Relaxed structures from a DFT study of these cases:
- Hf(NO3)4 adsorbed on a full inhibitor layer of acetylacetone (enol) (bound by Hacac → C5H7O2* + ½ H2; 2.5 per nm²) on bare Ru(0001)
- the reaction Hf(NO3)4 → HfN4O12* (with its ring open) at a full inhibitor layer of acetylacetone (enol) (bound by Hacac → C5H7O2* + ½ H2; 2.5 per nm²) on bare Ru(0001)
- the reaction Hf(NO3)4 → Hf(NO3)4* (between the inhibitors) at a full inhibitor layer of acetylacetone (enol) (bound by Hacac → C5H7O2* + ½ H2; 2.5 per nm²) on bare Ru(0001)
- the reaction Hf(NO3)4 → HfN4O12* (with its ring open) at a full inhibitor layer of acetylacetone (enol) (bound by Hacac → C5H7O2* + ½ H2; 2.5 per nm²), less one molecule per cell, on bare Ru(0001)

They can include metastable forms and reference structures, such as a clean host or a free molecule. Learned potentials proposed many of the starting structures, and made any amorphous part.

A slab (C15H21HfN4O18Ru100), relaxed in r2SCAN+rVV10 with the first 50 atoms held:
159
Lattice="13.485 0 0 -6.7425 11.6784 0 0 0 25" pbc="T T F"
Ru 0 1.557 6
Ru 2.697 1.557 6
Ru 5.394 1.557 6
Ru 8.091 1.557 6
Ru 10.788 1.557 6
Ru -1.349 3.893 6
Ru 1.348 3.893 6
Ru 4.045 3.893 6
Ru 6.742 3.893 6
Ru 9.439 3.893 6
Ru -2.697 6.229 6
Ru 0 6.229 6
Ru 2.697 6.229 6
Ru 5.394 6.229 6
Ru 8.091 6.229 6
Ru -4.046 8.564 6
Ru -1.349 8.564 6
Ru 1.348 8.564 6
Ru 4.045 8.564 6
Ru 6.742 8.564 6
Ru -5.394 10.9 6
Ru -2.697 10.9 6
Ru 0 10.9 6
Ru 2.697 10.9 6
Ru 5.394 10.9 6
Ru 1.348 0.779 8.126
Ru 4.045 0.779 8.126
Ru 6.742 0.779 8.126
Ru 9.439 0.779 8.126
Ru 12.136 0.779 8.126
Ru 0 3.114 8.126
Ru 2.697 3.114 8.126
Ru 5.394 3.114 8.126
Ru 8.091 3.114 8.126
Ru 10.788 3.114 8.126
Ru -1.349 5.45 8.126
Ru 1.348 5.45 8.126
Ru 4.045 5.45 8.126
Ru 6.742 5.45 8.126
Ru 9.439 5.45 8.126
Ru -2.697 7.786 8.126
Ru 0 7.786 8.126
Ru 2.697 7.786 8.126
Ru 5.394 7.786 8.126
Ru 8.091 7.786 8.126
Ru -4.046 10.121 8.126
Ru -1.349 10.121 8.126
Ru 1.348 10.121 8.126
Ru 4.045 10.121 8.126
Ru 6.742 10.121 8.126
Ru 2.69 1.538 10.228
Ru 0.004 1.555 10.241
Ru 5.39 1.55 10.25
Ru 10.788 1.555 10.248
Ru 4.045 3.901 10.247
Ru -2.708 6.229 10.249
Ru 2.704 6.222 10.244
Ru 5.404 6.231 10.238
Ru -1.348 8.569 10.248
Ru 1.349 8.573 10.242
Ru -5.392 10.894 10.242
Ru 0.011 10.905 10.239
Ru 2.708 10.902 10.222
Ru 8.097 1.556 10.254
Ru -1.349 3.905 10.256
Ru 1.347 3.895 10.272
Ru 6.744 3.887 10.283
Ru 9.437 3.899 10.263
Ru 0.003 6.221 10.259
Ru 8.09 6.24 10.268
Ru -4.053 8.555 10.254
Ru 4.043 8.56 10.261
Ru 6.744 8.569 10.274
Ru -2.708 10.905 10.258
Ru 5.388 10.905 10.252
Ru 12.121 0.743 12.259
Ru 4.028 0.82 12.316
Ru 6.724 0.764 12.277
Ru -0.001 3.097 12.328
Ru 2.754 3.075 12.277
Ru 5.358 3.071 12.293
Ru 8.101 3.106 12.316
Ru 10.811 3.11 12.28
Ru 6.747 5.434 12.299
Ru 9.477 5.435 12.346
Ru -1.335 5.455 12.273
Ru -2.653 7.783 12.285
Ru -0.009 7.791 12.258
Ru 2.671 7.807 12.292
Ru 5.376 7.793 12.313
Ru -4.027 10.135 12.297
Ru -1.35 10.14 12.264
Ru 1.315 10.1 12.312
Ru 4.064 10.132 12.275
Ru 6.694 10.141 12.301
Ru 1.284 0.795 12.373
Ru 9.491 0.794 12.442
Ru 4.072 5.42 12.371
Ru 1.31 5.475 12.351
Ru 8.071 7.818 12.401
O 3.898 2.116 14.001
N 1.087 1.471 14.178
O 6.843 0.642 14.33
H 6.973 5.237 14.331
C 9.419 1.771 14.436
O 0.384 2.549 14.355
H 11.087 3.211 14.427
C 4.873 5.94 14.388
C 2.384 6.266 14.435
O 2.593 7.585 14.39
O -2.76 7.745 14.389
O -4.088 9.799 14.435
C 1.12 11.478 14.423
O 8.32 2.661 14.493
C 3.557 5.419 14.475
C 9.79 5.562 14.512
C 1.071 5.737 14.537
C -3.851 6.98 14.454
O 5.058 7.336 14.475
C 8.232 9.048 14.475
H -3.336 9.073 14.506
C 0.888 10.073 14.459
H 6.735 10.645 14.463
C 9.187 0.371 14.563
H 7.517 2.059 14.615
C 8.351 7.641 14.569
H 4.096 7.684 14.564
H -0.129 9.798 14.742
H 3.431 4.413 14.833
H -2.697 5.272 14.834
H 0.306 6.448 14.844
C 6.03 5.176 14.928
H 1.654 9.448 14.904
C 10.655 2.379 15.02
H 5.787 4.124 15.03
H 0.97 4.74 14.956
H 9.001 4.991 14.992
H 7.529 7.11 15.019
H 3.223 11.428 14.99
H 11.441 1.631 15.128
C 7.086 9.788 15.076
O 1.675 1.062 15.26
H 6.253 9.12 15.27
O -1.957 11.246 15.654
Hf 3.627 1.437 15.914
H 6.309 5.568 15.915
O 5.68 2.306 16.011
H 10.423 2.816 15.999
H 7.435 10.252 16.005
N -2.644 10.558 16.519
O 3.235 3.455 16.642
O -2.357 9.438 16.82
O -3.641 11.197 16.983
N 5.928 1.969 17.233
N 2.394 3.135 17.601
O 2.244 1.887 17.712
O 4.934 1.397 17.793
O 6.982 2.172 17.761
O 1.85 3.963 18.264

A slab (C15H21HfN4O18Ru100), relaxed in r2SCAN+rVV10 with the first 50 atoms held:
159
Lattice="13.485 0 0 -6.7425 11.6784 0 0 0 25" pbc="T T F"
Ru 0 1.557 6
Ru 2.697 1.557 6
Ru 5.394 1.557 6
Ru 8.091 1.557 6
Ru 10.788 1.557 6
Ru -1.349 3.893 6
Ru 1.348 3.893 6
Ru 4.045 3.893 6
Ru 6.742 3.893 6
Ru 9.439 3.893 6
Ru -2.697 6.229 6
Ru 0 6.229 6
Ru 2.697 6.229 6
Ru 5.394 6.229 6
Ru 8.091 6.229 6
Ru -4.046 8.564 6
Ru -1.349 8.564 6
Ru 1.348 8.564 6
Ru 4.045 8.564 6
Ru 6.742 8.564 6
Ru -5.394 10.9 6
Ru -2.697 10.9 6
Ru 0 10.9 6
Ru 2.697 10.9 6
Ru 5.394 10.9 6
Ru 1.348 0.779 8.126
Ru 4.045 0.779 8.126
Ru 6.742 0.779 8.126
Ru 9.439 0.779 8.126
Ru 12.136 0.779 8.126
Ru 0 3.114 8.126
Ru 2.697 3.114 8.126
Ru 5.394 3.114 8.126
Ru 8.091 3.114 8.126
Ru 10.788 3.114 8.126
Ru -1.349 5.45 8.126
Ru 1.348 5.45 8.126
Ru 4.045 5.45 8.126
Ru 6.742 5.45 8.126
Ru 9.439 5.45 8.126
Ru -2.697 7.786 8.126
Ru 0 7.786 8.126
Ru 2.697 7.786 8.126
Ru 5.394 7.786 8.126
Ru 8.091 7.786 8.126
Ru -4.046 10.121 8.126
Ru -1.349 10.121 8.126
Ru 1.348 10.121 8.126
Ru 4.045 10.121 8.126
Ru 6.742 10.121 8.126
Ru -0.006 1.545 10.238
Ru 2.701 1.552 10.209
Ru -1.35 3.897 10.247
Ru -2.71 6.234 10.247
Ru 2.709 6.227 10.24
Ru 5.398 6.222 10.238
Ru 1.347 8.578 10.243
Ru 0.01 10.909 10.24
Ru 2.712 10.899 10.226
Ru 10.791 1.542 10.264
Ru 5.386 1.553 10.258
Ru 8.097 1.553 10.257
Ru 1.363 3.897 10.263
Ru 4.044 3.901 10.252
Ru 6.752 3.891 10.253
Ru 9.437 3.897 10.257
Ru 0.009 6.221 10.252
Ru 8.087 6.234 10.255
Ru -4.054 8.55 10.26
Ru -1.352 8.572 10.252
Ru 4.049 8.558 10.267
Ru 6.749 8.553 10.271
Ru -5.405 10.901 10.256
Ru -2.703 10.908 10.269
Ru 5.379 10.903 10.258
Ru 3.987 0.802 12.323
Ru 6.694 0.781 12.283
Ru 2.713 3.075 12.298
Ru 5.408 3.111 12.266
Ru 8.091 3.104 12.318
Ru 10.81 3.105 12.276
Ru 0.006 3.152 12.297
Ru -1.334 5.444 12.261
Ru 6.746 5.42 12.282
Ru 9.496 5.422 12.335
Ru 1.319 5.496 12.336
Ru -2.652 7.792 12.291
Ru -0.006 7.778 12.258
Ru 2.689 7.833 12.284
Ru 5.388 7.759 12.315
Ru -4.05 10.104 12.311
Ru -1.353 10.145 12.271
Ru 1.298 10.106 12.312
Ru 4.07 10.132 12.29
Ru 6.7 10.093 12.285
Ru 1.357 0.77 12.375
Ru 9.482 0.788 12.438
Ru 12.171 0.76 12.351
Ru 4.071 5.377 12.411
Ru 8.071 7.818 12.452
O 2.636 1.554 13.82
N 0.02 1.112 13.896
O 0.179 2.455 14.314
O 6.759 0.679 14.359
C 4.787 5.842 14.424
C 0.947 6.054 14.432
C 2.33 6.407 14.417
C -3.683 6.897 14.442
O -2.658 7.735 14.39
O 2.665 7.698 14.384
C 0.738 10.09 14.431
C 1.019 11.49 14.427
C 9.381 1.733 14.464
O 8.294 2.642 14.494
H 11.118 3.082 14.487
H 6.823 5.043 14.499
C 3.42 5.448 14.502
C 10.025 5.485 14.461
O 5.083 7.223 14.468
C 8.175 8.82 14.527
O -4.24 9.742 14.487
C 9.106 0.339 14.561
H 7.484 2.038 14.594
C 8.471 7.439 14.578
H 4.16 7.656 14.57
H -3.42 9.177 14.608
H -2.436 5.222 14.733
H 0.285 6.898 14.652
H -0.301 9.859 14.69
H 6.307 9.968 14.696
O 0.388 0.357 14.941
H 3.198 4.47 14.898
H 0.657 5.137 14.927
H 1.463 9.425 14.892
H 9.276 4.874 14.959
H 7.72 6.798 15.018
H 3.122 11.37 14.988
C 10.612 2.303 15.088
H 5.555 3.97 15.115
C 5.863 5.014 15.051
H 11.351 1.525 15.263
C 6.979 9.322 15.272
H 6.402 8.476 15.628
Hf 1.794 1.664 15.837
O 3.993 2.458 15.877
H 10.355 2.779 16.041
H 6.073 5.38 16.065
H 7.33 9.92 16.115
O 3.542 0.41 16.327
N 4.434 1.344 16.327
O 1.629 3.773 16.284
O 5.546 1.183 16.729
O -0.11 1.863 17.081
O 1.176 0.171 17.35
N 2.079 3.734 17.512
N 0.055 0.734 17.658
O 2.345 2.557 17.898
O 2.215 4.722 18.165
O 12.742 0.235 18.395

A slab (C15H21HfN4O18Ru100), relaxed in r2SCAN+rVV10 with the first 50 atoms held:
159
Lattice="13.485 0 0 -6.7425 11.6784 0 0 0 25" pbc="T T F"
Ru 0 1.557 6
Ru 2.697 1.557 6
Ru 5.394 1.557 6
Ru 8.091 1.557 6
Ru 10.788 1.557 6
Ru -1.349 3.893 6
Ru 1.348 3.893 6
Ru 4.045 3.893 6
Ru 6.742 3.893 6
Ru 9.439 3.893 6
Ru -2.697 6.229 6
Ru 0 6.229 6
Ru 2.697 6.229 6
Ru 5.394 6.229 6
Ru 8.091 6.229 6
Ru -4.046 8.564 6
Ru -1.349 8.564 6
Ru 1.348 8.564 6
Ru 4.045 8.564 6
Ru 6.742 8.564 6
Ru -5.394 10.9 6
Ru -2.697 10.9 6
Ru 0 10.9 6
Ru 2.697 10.9 6
Ru 5.394 10.9 6
Ru 1.348 0.779 8.126
Ru 4.045 0.779 8.126
Ru 6.742 0.779 8.126
Ru 9.439 0.779 8.126
Ru 12.136 0.779 8.126
Ru 0 3.114 8.126
Ru 2.697 3.114 8.126
Ru 5.394 3.114 8.126
Ru 8.091 3.114 8.126
Ru 10.788 3.114 8.126
Ru -1.349 5.45 8.126
Ru 1.348 5.45 8.126
Ru 4.045 5.45 8.126
Ru 6.742 5.45 8.126
Ru 9.439 5.45 8.126
Ru -2.697 7.786 8.126
Ru 0 7.786 8.126
Ru 2.697 7.786 8.126
Ru 5.394 7.786 8.126
Ru 8.091 7.786 8.126
Ru -4.046 10.121 8.126
Ru -1.349 10.121 8.126
Ru 1.348 10.121 8.126
Ru 4.045 10.121 8.126
Ru 6.742 10.121 8.126
Ru 5.407 1.565 10.243
Ru -1.35 3.892 10.236
Ru 1.347 3.904 10.241
Ru -2.706 6.231 10.245
Ru 2.709 6.217 10.244
Ru 5.397 6.223 10.236
Ru 8.089 6.228 10.247
Ru -4.047 8.543 10.248
Ru 1.347 8.581 10.249
Ru -5.404 10.899 10.245
Ru -2.704 10.899 10.249
Ru 2.704 10.904 10.231
Ru 8.102 1.549 10.256
Ru 0.006 1.557 10.252
Ru 2.677 1.558 10.254
Ru 10.799 1.556 10.258
Ru 4.054 3.893 10.253
Ru 6.748 3.889 10.256
Ru 9.444 3.895 10.26
Ru 0.007 6.22 10.254
Ru -1.348 8.579 10.27
Ru 4.051 8.559 10.259
Ru 6.746 8.562 10.268
Ru 0.005 10.908 10.253
Ru 5.387 10.906 10.257
Ru 1.353 0.701 12.346
Ru 12.153 0.743 12.282
Ru 4.056 0.806 12.261
Ru 6.736 0.787 12.298
Ru 2.686 3.107 12.294
Ru 5.412 3.11 12.265
Ru 8.093 3.112 12.31
Ru 10.826 3.104 12.285
Ru -1.334 5.438 12.261
Ru 6.749 5.418 12.274
Ru 9.484 5.423 12.337
Ru 1.318 5.518 12.332
Ru -2.655 7.763 12.29
Ru -0.002 7.78 12.267
Ru 2.697 7.826 12.283
Ru 5.391 7.764 12.312
Ru -4.061 10.092 12.261
Ru 1.329 10.105 12.324
Ru 4.075 10.131 12.275
Ru 6.683 10.116 12.29
Ru -1.385 10.157 12.322
Ru 9.514 0.79 12.422
Ru 0.029 3.135 12.39
Ru 4.091 5.384 12.434
Ru 8.06 7.794 12.401
N 0.661 2.98 14.214
O 1.459 0.458 14.3
O 2.036 3.02 14.345
O 6.91 0.671 14.403
O 4.06 0.844 14.351
C 9.463 1.845 14.433
H 11.192 3.231 14.383
C 4.864 5.854 14.435
C 2.415 6.419 14.441
C -3.841 6.898 14.444
O -2.774 7.694 14.391
O 2.741 7.706 14.382
O -4.208 9.684 14.394
O 8.335 2.687 14.486
H 6.88 5.004 14.53
C 3.502 5.47 14.536
C 9.839 5.491 14.496
C 1.037 6.056 14.472
O 5.157 7.24 14.468
C 8.137 8.895 14.451
H -3.428 9.02 14.515
C 1.094 10.112 14.501
O -1.798 10.504 14.549
C 1.215 11.528 14.454
C 9.269 0.447 14.558
H 7.559 2.019 14.583
C 8.33 7.498 14.554
H 4.225 7.663 14.565
H 6.625 10.474 14.576
H 0.375 6.897 14.699
H -2.64 5.223 14.811
H 0.152 9.709 14.849
H 3.276 4.488 14.913
H 1.962 9.593 14.887
C 10.698 2.454 15.004
H 9.061 4.894 14.961
H 0.766 5.148 14.996
H 7.538 6.913 14.993
N -2.447 11.448 15.017
H 3.325 11.526 14.978
C 5.922 5.014 15.081
C 6.989 9.585 15.113
H 11.452 1.689 15.175
H 5.584 3.978 15.155
O 0.176 2.549 15.296
H 6.177 8.893 15.297
Hf 2.074 1.383 15.858
H 10.463 2.953 15.95
H 6.127 5.385 16.092
H 7.353 9.982 16.067
O -2.999 11.408 16.141
O 3.874 2.574 16.453
O 0.408 0.602 17.028
O 1.98 3.276 17.191
N 3.242 3.45 17.17
O 3.806 4.351 17.724
O 2.292 0.639 18.049
N 1.053 0.373 18.142
O -6.229 11.628 19.116

A slab (C15H21HfN4O18Ru100), relaxed in r2SCAN+rVV10 with the first 50 atoms held:
159
Lattice="13.485 0 0 -6.7425 11.6784 0 0 0 25" pbc="T T F"
Ru 0 1.557 6
Ru 2.697 1.557 6
Ru 5.394 1.557 6
Ru 8.091 1.557 6
Ru 10.788 1.557 6
Ru -1.349 3.893 6
Ru 1.348 3.893 6
Ru 4.045 3.893 6
Ru 6.742 3.893 6
Ru 9.439 3.893 6
Ru -2.697 6.229 6
Ru 0 6.229 6
Ru 2.697 6.229 6
Ru 5.394 6.229 6
Ru 8.091 6.229 6
Ru -4.046 8.564 6
Ru -1.349 8.564 6
Ru 1.348 8.564 6
Ru 4.045 8.564 6
Ru 6.742 8.564 6
Ru -5.394 10.9 6
Ru -2.697 10.9 6
Ru 0 10.9 6
Ru 2.697 10.9 6
Ru 5.394 10.9 6
Ru 1.348 0.779 8.126
Ru 4.045 0.779 8.126
Ru 6.742 0.779 8.126
Ru 9.439 0.779 8.126
Ru 12.136 0.779 8.126
Ru 0 3.114 8.126
Ru 2.697 3.114 8.126
Ru 5.394 3.114 8.126
Ru 8.091 3.114 8.126
Ru 10.788 3.114 8.126
Ru -1.349 5.45 8.126
Ru 1.348 5.45 8.126
Ru 4.045 5.45 8.126
Ru 6.742 5.45 8.126
Ru 9.439 5.45 8.126
Ru -2.697 7.786 8.126
Ru 0 7.786 8.126
Ru 2.697 7.786 8.126
Ru 5.394 7.786 8.126
Ru 8.091 7.786 8.126
Ru -4.046 10.121 8.126
Ru -1.349 10.121 8.126
Ru 1.348 10.121 8.126
Ru 4.045 10.121 8.126
Ru 6.742 10.121 8.126
Ru 0.011 1.564 10.249
Ru -1.344 3.89 10.228
Ru 4.046 3.906 10.245
Ru -2.704 6.221 10.245
Ru 2.704 6.219 10.242
Ru 5.402 6.224 10.234
Ru -4.047 8.546 10.24
Ru 1.346 8.583 10.24
Ru 2.705 10.909 10.234
Ru 2.678 1.551 10.251
Ru 5.402 1.558 10.265
Ru 8.096 1.553 10.257
Ru 10.808 1.562 10.253
Ru 1.338 3.896 10.252
Ru 6.737 3.879 10.277
Ru 9.44 3.892 10.261
Ru 0.007 6.213 10.25
Ru 8.088 6.226 10.255
Ru -1.344 8.566 10.254
Ru 4.054 8.563 10.25
Ru 6.746 8.565 10.269
Ru -5.4 10.905 10.254
Ru -2.695 10.898 10.258
Ru 0.007 10.908 10.251
Ru 5.394 10.91 10.258
Ru 1.364 0.747 12.343
Ru 12.158 0.746 12.277
Ru 4.05 0.78 12.292
Ru 6.751 0.765 12.311
Ru 2.762 3.1 12.266
Ru 5.317 3.089 12.321
Ru 8.092 3.114 12.309
Ru 10.819 3.114 12.29
Ru -1.337 5.445 12.259
Ru 6.739 5.416 12.284
Ru 9.465 5.428 12.34
Ru 1.324 5.513 12.332
Ru -2.662 7.753 12.274
Ru 0.003 7.765 12.266
Ru 2.696 7.832 12.268
Ru 5.388 7.771 12.307
Ru -4.045 10.103 12.26
Ru -1.359 10.117 12.293
Ru 1.365 10.115 12.309
Ru 4.077 10.135 12.264
Ru 6.706 10.128 12.322
Ru 9.524 0.788 12.396
Ru 4.085 5.431 12.406
Ru 8.064 7.772 12.357
Ru 0.014 3.121 12.536
O 3.799 2.565 13.967
N 0.382 3.128 14.224
O 1.577 0.716 14.273
H 6.598 10.613 14.279
O 6.996 0.638 14.405
C 9.485 1.965 14.434
H 11.148 3.424 14.358
C 4.803 5.886 14.43
C 0.975 6.186 14.424
C 2.369 6.491 14.411
C -3.943 6.965 14.432
O -2.844 7.719 14.376
O 2.735 7.765 14.361
C 8.163 9.036 14.432
O -4.155 9.758 14.397
O -1.44 9.979 14.389
C 1.357 11.571 14.441
C 9.371 0.563 14.55
O 8.316 2.731 14.49
H 6.828 5.083 14.533
C 3.432 5.517 14.496
C 9.703 5.555 14.51
O 5.127 7.269 14.47
C 8.259 7.627 14.53
H -3.406 9.021 14.491
C 1.36 10.152 14.487
H 7.573 2.022 14.589
H 0.354 7.073 14.616
H 4.197 7.705 14.556
O 4.308 0.209 14.675
H 2.299 9.745 14.836
H 3.197 4.535 14.868
H -2.789 5.294 14.863
H 0.492 9.649 14.887
C 6.987 9.787 14.939
H 10.203 0.009 14.966
C 10.695 2.635 14.992
H 8.906 4.983 14.973
H 0.651 5.324 14.99
H 7.426 7.094 14.963
H 5.551 3.997 15.082
C 5.86 5.042 15.068
H 11.475 1.9 15.185
H 6.176 9.114 15.197
N -1.799 10.897 15.199
O 0.953 3.113 15.285
Hf 2.803 1.585 15.492
H 7.311 10.363 15.809
H 10.425 3.145 15.922
H 6.046 5.383 16.094
O -1.548 10.826 16.368
O 3.154 3.495 16.692
O -4.149 11.408 16.763
O 4.583 1.903 16.911
N 4.244 3.092 17.244
O 1.453 1.461 17.301
N 1.706 0.226 17.546
O 4.887 3.78 17.987
O -5.588 11.271 18.399
